Relaxed surfaces of AlSbCdTe (Pmn21)

Miller indices refer to the conventional cell with roughly a = 4.4 Å, b = 9.0 Å, c = 6.3 Å. A slab's termination, or an adsorbate's site, needn't be the most stable one. Unless it was free, the lattice is the bulk crystal's, which may come from another functional.

A (010) slab (2 Al, 2 Cd, 2 Sb and 2 Te atoms), relaxed in r2SCAN+rVV10:
8
Lattice="4.4303 0 0 0 6.3514 0 0 0 21.0312" pbc="T T F"
Te 0 1.369 7.007
Cd 2.215 2.884 7.832
Al 0 0.178 9.36
Sb 2.215 5.021 9.562
Sb 0 1.845 11.469
Al 2.215 3.353 11.672
Cd 0 6.06 13.2
Te 2.215 4.545 14.024

A (010) slab with H added as an adsorbate (4 Al, 4 Cd, 1 H, 4 Sb and 4 Te atoms), relaxed in r2SCAN+rVV10 with the first 8 atoms held:
17
Lattice="4.4303 6.3514 0 -4.4303 6.3514 0 0 0 21.0312" pbc="T T F"
Te 0 1.369 5.757
Te 0 7.721 5.757
Cd -2.215 9.235 6.582
Cd 2.215 9.235 6.582
Al 0 0.178 8.11
Al 0 6.529 8.11
Sb -2.215 5.021 8.312
Sb 2.215 5.021 8.312
Sb -0.12 1.864 10.191
Sb 0.107 8.214 10.191
Al 2.213 3.318 10.455
Al -2.222 3.453 10.453
H -2.227 8.049 10.926
Cd 0.049 6.075 11.928
Cd -0.061 12.434 11.93
Te 2.21 4.518 12.795
Te -2.224 4.65 12.784

A (010) slab with H added as an adsorbate (4 Al, 4 Cd, 1 H, 4 Sb and 4 Te atoms, net moment 1 μB), relaxed in r2SCAN+rVV10 with the first 8 atoms held:
17
Lattice="4.4303 6.3514 0 -4.4303 6.3514 0 0 0 21.0312" pbc="T T F"
Te 0 1.369 5.757
Te 0 7.721 5.757
Cd -2.215 9.235 6.582
Cd 2.215 9.235 6.582
Al 0 0.178 8.11
Al 0 6.529 8.11
Sb -2.215 5.021 8.312
Sb 2.215 5.021 8.312
Sb 0.001 2.01 10.044
Sb -0.001 8.158 10.249
Al -2.26 3.383 10.428
Al 2.26 3.385 10.429
H 0.003 1.118 11.785
Cd -0.006 6.015 11.99
Cd -0.002 12.24 12.727
Te -2.1 4.341 12.86
Te 2.093 4.347 12.86

A (010) slab with H added as an adsorbate (4 Al, 4 Cd, 1 H, 4 Sb and 4 Te atoms, net moment 0.6 μB), relaxed in r2SCAN+rVV10 with the first 8 atoms held:
17
Lattice="4.4303 6.3514 0 -4.4303 6.3514 0 0 0 21.0312" pbc="T T F"
Te 0 1.369 5.757
Te 0 7.721 5.757
Cd -2.215 9.235 6.582
Cd 2.215 9.235 6.582
Al 0 0.178 8.11
Al 0 6.529 8.11
Sb -2.215 5.021 8.312
Sb 2.215 5.021 8.312
Sb -0.029 1.847 10.218
Sb -0.034 8.182 10.204
Al -2.266 3.323 10.42
Al 2.184 3.346 10.39
Cd -0.057 5.792 11.636
Cd 0.121 12.396 11.899
Te -2.245 4.418 12.823
Te 2.414 4.374 12.829
H -0.679 9.693 13.292

A (010) slab (4 Al, 4 Cd, 4 Sb and 4 Te atoms), relaxed in r2SCAN+rVV10 with the first 8 atoms held:
16
Lattice="4.4303 6.3514 0 -4.4303 6.3514 0 0 0 21.0312" pbc="T T F"
Te 0 1.369 5.757
Te 0 7.721 5.757
Cd -2.215 9.235 6.582
Cd 2.215 9.235 6.582
Al 0 0.178 8.11
Al 0 6.529 8.11
Sb -2.215 5.021 8.312
Sb 2.215 5.021 8.312
Sb -0.015 1.844 10.219
Sb -0.02 8.202 10.22
Al -2.229 3.352 10.423
Al 2.192 3.359 10.427
Cd -0.018 6.062 11.945
Cd 0 12.402 11.943
Te -2.226 4.542 12.778
Te 2.198 4.559 12.777

A (010) slab (4 Al, 4 Cd, 4 Sb and 4 Te atoms), relaxed in HSE06+D4 with the first 8 atoms held:
16
Lattice="4.4303 6.3514 0 -4.4303 6.3514 0 0 0 21.0312" pbc="T T F"
Te 0 1.369 5.757
Te 0 7.721 5.757
Cd -2.215 9.235 6.582
Cd 2.215 9.235 6.582
Al 0 0.178 8.11
Al 0 6.529 8.11
Sb -2.215 5.021 8.312
Sb 2.215 5.021 8.312
Sb 0 1.852 10.194
Sb 0 8.204 10.194
Al -2.215 3.343 10.391
Al 2.215 3.343 10.391
Cd 0 6.05 11.896
Cd 0 12.402 11.896
Te -2.215 4.55 12.727
Te 2.215 4.55 12.727
